Relaxed point defects in AgCuCdGeSe4 (I-4)

Each is one defect in a periodic cell, named by the atoms that it adds and removes. Nearby atoms may have rearranged, and its site needn't be the most stable one. Unless it was free, the lattice is the bulk crystal's, which may come from another functional.

One interstitial Li atom (Ag6Cd6Cu6Ge6LiSe24, charge -1), relaxed in r2SCAN:
49
Lattice="2.9434 -8.8303 -5.6965 2.9434 8.8303 -5.6965 8.8303 -2.9434 5.6965" pbc="T T T"
Cd 6.056 -2.951 -8.497
Se 4.455 -4.57 -7.149
Se 7.434 -1.182 -7.105
Se 4.419 1.283 -7.118
Cu 5.885 -5.844 -5.683
Ag 8.868 -2.895 -5.735
Cu 5.891 0.024 -5.72
Cu 11.735 -0.031 -5.689
Ag 8.831 2.927 -5.659
Ag 3.01 -3.021 -5.578
Se 4.638 -7.375 -4.341
Se 13.078 -4.368 -4.277
Se 7.174 -4.339 -4.348
Se 4.674 -1.481 -4.307
Se 7.147 1.475 -4.276
Se 4.666 4.372 -4.347
Se 10.465 -1.466 -4.238
Cd 8.726 -5.908 -2.964
Ge 5.943 -8.785 -2.882
Cd 2.976 -5.877 -2.886
Ge 5.916 -2.947 -2.861
Ge 11.785 -2.897 -2.856
Cd 2.97 -0.037 -2.896
Ge 5.861 2.917 -2.851
Cd 8.825 5.88 -2.852
Li 11.796 -6.006 -2.811
Cd 8.791 0.002 -2.75
Se 10.392 -4.306 -1.477
Se 7.294 4.225 -1.451
Se 7.363 -7.541 -1.372
Se 4.474 -4.231 -1.412
Se 1.517 -1.739 -1.413
Se 4.386 1.698 -1.417
Se 10.303 1.733 -1.375
Se 10.206 -10.251 -1.264
Se 7.364 -1.757 -1.343
Ag 0.105 -0.039 -0.095
Ag 5.858 -0.018 -0.095
Cu 8.892 -3.074 -0.031
Cu 3.01 -2.974 -0.012
Ag 11.778 0.041 -0.047
Cu 8.807 3.039 -0.021
Se 10.272 -1.631 1.229
Se 7.462 1.546 1.272
Se 10.068 -7.374 1.388
Se 7.578 -4.455 1.394
Se 4.222 -1.441 1.373
Ge 8.839 -5.896 2.843
Ge 8.794 -0.2 2.755

One interstitial Li atom (Ag6Cd6Cu6Ge6LiSe24, atomic moments summing to 0.7 μB), relaxed in r2SCAN:
49
Lattice="2.9434 -8.8303 -5.6965 2.9434 8.8303 -5.6965 8.8303 -2.9434 5.6965" pbc="T T T"
Cd 6.059 -2.952 -8.541
Se 4.426 -4.596 -7.157
Se 7.419 -1.199 -7.105
Se 4.407 1.279 -7.101
Cu 5.883 -5.855 -5.694
Ag 8.862 -2.901 -5.737
Cu 5.889 0.022 -5.717
Cu 11.755 -0.017 -5.716
Ag 8.834 2.933 -5.668
Ag 2.991 -3.004 -5.582
Se 7.158 -4.345 -4.355
Se 4.639 -7.382 -4.334
Se 13.074 -4.367 -4.29
Se 4.677 -1.493 -4.312
Se 10.495 -1.471 -4.284
Se 7.148 1.479 -4.287
Se 4.679 4.36 -4.346
Ge 5.921 -8.808 -2.882
Cd 2.973 -5.878 -2.872
Cd 8.715 -5.91 -2.943
Ge 5.917 -2.948 -2.858
Ge 11.789 -2.884 -2.866
Cd 2.969 -0.04 -2.886
Cd 8.82 5.858 -2.853
Li 11.798 -5.961 -2.784
Cd 8.814 0.005 -2.796
Ge 5.881 2.916 -2.848
Ge 11.781 2.931 -2.849
Se 10.378 -4.275 -1.47
Se 7.338 -7.562 -1.387
Se 4.478 -4.215 -1.411
Se 1.502 -1.737 -1.412
Se 7.372 -1.739 -1.37
Se 4.399 1.698 -1.417
Se 10.316 1.718 -1.383
Se 7.309 4.199 -1.413
Se 10.26 -10.187 -1.336
Ag 0.094 -0.022 -0.098
Ag 5.856 -0.023 -0.105
Cu 3.004 -2.964 -0.01
Cu 8.873 -3.045 -0.024
Ag 11.772 0.028 -0.028
Cu 8.813 2.988 0.003
Se 10.195 -1.571 1.287
Se 7.514 1.461 1.336
Se 10.065 -7.367 1.392
Se 7.585 -4.461 1.396
Se 4.222 -1.442 1.38
Ge 8.821 -0.162 2.788

One interstitial Li atom (Ag12Cd12Cu12Ge12LiSe48, charge +1), relaxed in r2SCAN:
97
Lattice="-8.8303 -8.8303 -5.6965 8.8303 -8.8303 -5.6965 5.8869 -5.8869 11.393" pbc="T T T"
Se 1.691 -16.213 -9.997
Cd 0.017 -14.689 -8.557
Se 1.537 -18.893 -7.071
Se -4.379 -13.027 -7.102
Se 1.5 -12.994 -7.106
Ag 2.892 -14.731 -5.759
Cu 0.014 -17.645 -5.704
Cu -5.87 -11.768 -5.712
Cu -0.021 -11.774 -5.715
Cu 5.889 -11.774 -5.688
Se 1.219 -10.232 -4.352
Se 4.635 -19.175 -4.306
Se 1.263 -16.16 -4.295
Se -1.252 -13.272 -4.307
Se 4.605 -13.294 -4.285
Se -4.632 -10.27 -4.306
Se 7.173 -10.256 -4.282
Se -1.263 -7.379 -4.308
Se 4.622 -7.359 -4.328
Cd 2.936 -17.699 -2.855
Ge 5.881 -14.816 -2.858
Ge -0.023 -14.731 -2.855
Cd -2.952 -11.783 -2.856
Cd 2.759 -11.782 -2.873
Cd 9.013 -11.782 -2.862
Ge -5.867 -8.816 -2.857
Ge -0.02 -8.816 -2.85
Ge 5.898 -8.734 -2.86
Cd -2.942 -5.87 -2.856
Cd 2.923 -5.859 -2.851
Li 5.886 -11.775 -2.742
Se 4.457 -10.108 -1.452
Se 4.436 -21.855 -1.405
Se -1.451 -15.976 -1.393
Se 4.439 -16.002 -1.381
Se 1.411 -13.495 -1.377
Se 7.316 -13.446 -1.441
Se -1.442 -10.095 -1.407
Se -4.43 -7.571 -1.397
Se 1.463 -7.598 -1.41
Se 7.341 -7.55 -1.383
Se -1.439 -4.198 -1.387
Cu 2.947 -20.587 -0.021
Ag 5.905 -17.672 0.015
Cu 2.935 -14.737 -0.005
Cu 8.833 -14.693 -0.009
Ag -0.016 -11.773 0.007
Cu -2.946 -8.855 -0.016
Cu 2.948 -8.861 -0.011
Ag 0 -5.912 -0.028
Ag 5.874 -5.873 0.012
Ag 5.878 -11.772 0.126
Se 1.725 -4.489 1.342
Se 4.197 -19.103 1.388
Se 1.68 -16.229 1.385
Se 7.584 -16.204 1.387
Se -1.695 -13.225 1.391
Se 4.181 -13.246 1.404
Se 10.086 -13.212 1.396
Se 1.696 -10.353 1.382
Se 7.598 -10.313 1.394
Se -1.676 -7.366 1.373
Se 4.207 -7.355 1.382
Ge 2.944 -17.659 2.838
Ge 8.844 -17.646 2.838
Cd 0.002 -14.717 2.842
Cd 11.776 -14.721 2.838
Ge -2.938 -11.782 2.845
Ge 8.832 -11.778 2.849
Cd 0.022 -8.868 2.85
Ge 2.957 -5.915 2.84
Cd 5.894 -14.731 2.858
Ge 2.939 -11.781 2.854
Cd 5.885 -8.844 2.86
Se 4.371 -16.405 4.294
Se 10.28 -16.402 4.302
Se 1.496 -13.027 4.299
Se 7.377 -13.016 4.296
Se -1.503 -10.526 4.299
Se 4.374 -10.522 4.299
Se 10.254 -10.521 4.305
Se 1.483 -7.133 4.287
Se 4.384 -4.651 4.286
Ag -2.9 -14.69 5.638
Ag 2.939 -14.712 5.69
Ag 8.833 -14.703 5.668
Cu 0 -11.77 5.692
Cu 5.875 -11.768 5.688
Ag 2.931 -8.823 5.686
Ag 8.811 -8.835 5.699
Cu 5.881 -5.891 5.693
Ag 2.957 -2.969 5.698
Se 1.251 -10.267 7.084
Se 7.119 -10.269 7.088
Se 4.626 -7.391 7.084
Ge 5.879 -8.823 8.544
Se 7.337 -7.587 9.987
